Relaxed structures from a DFT study of the aqueous oxidation of the Si-Si bond of SiH2(OH)-SiH2CH3 (a cluster model of carbon-doped silicon) by peracetic acid; 3 further explicit waters, multistep oxidation

They can include metastable forms and fragments. Learned potentials proposed many of the starting structures.

The reactants' complex (3 C, 18 H, 7 O and 2 Si atoms, singlet), relaxed in B3LYP-D4 in a continuum of water:
30
pbc="F F F"
C 2.401 -1.837 1.673
Si 2.973 -0.054 1.591
Si 1.901 1.2 -0.08
O 0.276 1.288 0.268
O -1.374 -2.232 1.28
O -0.665 -2.027 0.054
C -1.355 -1.304 -0.854
C -0.582 -1.172 -2.128
O -2.457 -0.841 -0.633
O -0.961 0.108 2.352
O -1.193 2.783 -1.356
O -3.249 1.247 -2.289
H 2.533 -2.332 0.698
H 1.336 -1.888 1.943
H 2.979 -2.393 2.428
H 2.758 0.622 2.903
H 4.435 0.014 1.3
H 2.106 0.585 -1.422
H 2.476 2.574 -0.15
H -0.308 1.843 -0.327
H -0.341 0.116 3.098
H 0.428 -1.59 -2.041
H -0.53 -0.107 -2.396
H -1.138 -1.699 -2.919
H -1.208 -1.354 1.769
H -0.498 0.588 1.617
H -1.547 3.569 -0.914
H -1.984 2.291 -1.694
H -4.133 1.55 -2.033
H -3.079 0.451 -1.737

The products' complex (3 C, 18 H, 7 O and 2 Si atoms, singlet), relaxed in B3LYP-D4 in a continuum of water:
30
pbc="F F F"
C -0.854 2.16 -1.644
Si -0.211 2.506 0.062
Si 2.277 0.654 0.76
O 2.524 -0.574 -0.308
O 0.789 1.304 0.593
O -0.385 -1.72 2.003
C -1.307 -0.945 1.753
C -2.004 -0.14 2.81
O -1.765 -0.727 0.535
O -0.698 -1.943 -1.556
O 1.274 -0.557 -2.79
O 1.287 -2.884 0.178
H -1.348 1.177 -1.69
H -0.038 2.182 -2.383
H -1.59 2.932 -1.924
H -1.323 2.611 1.039
H 0.549 3.784 0.079
H 3.298 1.679 0.454
H 2.396 0.145 2.144
H 2.115 -1.469 -0.106
H 0.695 -2.557 0.897
H -3.088 -0.123 2.632
H -1.779 -0.537 3.806
H -1.641 0.899 2.745
H -1.282 -1.231 -0.194
H -0.065 -1.391 -2.089
H 1.808 -0.45 -1.969
H 1.055 0.345 -3.067
H -1.373 -2.259 -2.176
H 0.684 -2.87 -0.592

An intermediate (3 C, 18 H, 7 O and 2 Si atoms, singlet), relaxed in B3LYP-D4 in a continuum of water:
30
pbc="F F F"
C 2.78 -1.655 1.085
Si 2.682 0.171 0.649
Si 0.589 1.053 0.04
O 1.192 2.678 -0.456
O -0.442 -0.47 0.732
O -0.239 -1.638 -0.085
C -0.459 -2.788 0.567
C -0.179 -3.966 -0.322
O -0.824 -2.852 1.726
O -1.035 3.978 -1.002
O -2.936 2.382 -1.264
O -2.921 0.299 0.134
H 3.794 -1.922 1.422
H 2.073 -1.899 1.894
H 2.529 -2.28 0.214
H 3.175 0.968 1.816
H 3.654 0.46 -0.452
H 0.054 0.704 -1.309
H -0.254 1.702 1.085
H 1.777 2.675 -1.23
H -2.007 -0.018 0.396
H -0.015 -3.668 -1.365
H 0.722 -4.471 0.059
H -1.021 -4.671 -0.254
H -1.204 4.595 -0.273
H -0.148 3.54 -0.797
H -2.106 3.035 -1.123
H -2.941 2.099 -2.195
H -3.399 0.443 0.966
H -2.89 1.517 -0.659

An intermediate (3 C, 18 H, 7 O and 2 Si atoms, singlet), relaxed in B3LYP-D4 in a continuum of water:
30
pbc="F F F"
C -0.71 -1.009 -1.739
Si 0.606 0.318 -1.58
Si 1.302 0.743 0.627
O 2.034 2.659 -0.249
O 0.624 -0.654 1.527
O 1.16 -1.874 0.981
C 0.305 -2.913 1.1
C 0.898 -4.15 0.495
O -0.788 -2.818 1.614
O -0.229 4.066 -0.41
O -2.257 2.251 -0.076
O -2.133 0.053 1.594
H -0.306 -2.001 -1.489
H -1.559 -0.801 -1.071
H -1.086 -1.046 -2.775
H 1.815 -0.068 -2.362
H 0.109 1.588 -2.176
H 2.738 0.556 0.933
H 0.551 1.644 1.525
H 2.676 3.109 0.323
H -2.801 -0.598 1.334
H 0.776 -4.982 1.203
H 0.326 -4.387 -0.416
H 1.956 -4.019 0.237
H -0.333 4.735 0.283
H 1.246 3.273 -0.314
H -0.952 3.407 -0.248
H -2.504 1.905 -0.947
H -1.285 -0.437 1.572
H -2.18 1.452 0.502

A reactant or product on its own (1 C, 8 H, 2 O and 2 Si atoms, singlet), relaxed in B3LYP-D4 in a continuum of water:
13
pbc="F F F"
C -1.512 1.022 0.076
Si -0.724 0.063 -1.305
O 0.692 -0.637 -0.802
Si 1.603 -1.088 0.478
O 1.953 0.186 1.469
H -2.463 1.465 -0.264
H -1.726 0.363 0.934
H -0.852 1.836 0.416
H -1.62 -1.021 -1.783
H -0.389 0.939 -2.456
H 0.88 -2.133 1.238
H 2.907 -1.555 -0.025
H 1.25 0.56 2.024
